Relaxed crystal structures

Ca4Bi6O13 (Amm2), relaxed in r2SCAN:
{"group": "Amm2", "cell": {"a": 7.229, "b": 17.473, "c": 5.935}, "sites": [["Ca", "8f", 0.2469, 0.2147, 0], ["Bi", "4c", 0.2723, 0, 0.0707], ["Bi", "4d", 0, 0.1118, 0.5495], ["Bi", "4e", 0.5, 0.1136, 0.558], ["O", "2a", 0, 0, 0.168], ["O", "4d", 0, 0.217, 0.7156], ["O", "4e", 0.5, 0.2203, 0.706], ["O", "8f", 0.2432, 0.1536, 0.3559], ["O", "8f", 0.267, 0.0895, 0.8401]]}

RbCa2Ta3O10 (P4/mmm), relaxed in r2SCAN:
{"group": "P4/mmm", "cell": {"a": 3.902, "c": 15.117}, "sites": [["Rb", "1a", 0, 0, 0], ["Ca", "2g", 0, 0, 0.3501], ["Ta", "1d", 0.5, 0.5, 0.5], ["Ta", "2h", 0.5, 0.5, 0.219], ["O", "2e", 0, 0.5, 0.5], ["O", "2h", 0.5, 0.5, 0.1014], ["O", "2h", 0.5, 0.5, 0.371], ["O", "4i", 0, 0.5, 0.2472]]}

CaTiO3 (I4/mcm), relaxed in r2SCAN:
{"group": "I4/mcm", "cell": {"a": 5.362, "c": 7.778}, "sites": [["Ca", "4b", 0, 0.5, 0.25], ["Ti", "4c", 0, 0, 0], ["O", "4a", 0, 0, 0.25], ["O", "8h", 0.1914, 0.6914, 0]]}

CaTeO4 (Pbcn), relaxed in r2SCAN:
{"group": "Pbcn", "cell": {"a": 5.233, "b": 12.689, "c": 5.005}, "sites": [["Ca", "4c", 0, 0.1697, 0.25], ["Te", "4c", 0, 0.4278, 0.25], ["O", "8d", 0.2021, 0.4559, 0.572], ["O", "8d", 0.2198, 0.327, 0.1159]]}
